Relaxed crystal structures

Mn17Co10SnSi8 (I4/mmm), relaxed in r2SCAN:
{"group": "I4/mmm", "cell": {"a": 12.19, "c": 5.584}, "sites": [["Sn", "2a", 0, 0, 0], ["Mn", "2b", 0, 0, 0.5], ["Mn", "8h", 0.1656, 0.1656, 0], ["Mn", "8j", 0.1641, 0.5, 0], ["Co", "4d", 0, 0.5, 0.25], ["Si", "8h", 0.3371, 0.3371, 0], ["Si", "8i", 0.3344, 0, 0], ["Co", "16n", 0, 0.1752, 0.2559], ["Mn", "16k", 0.1672, 0.6672, 0.25]]}
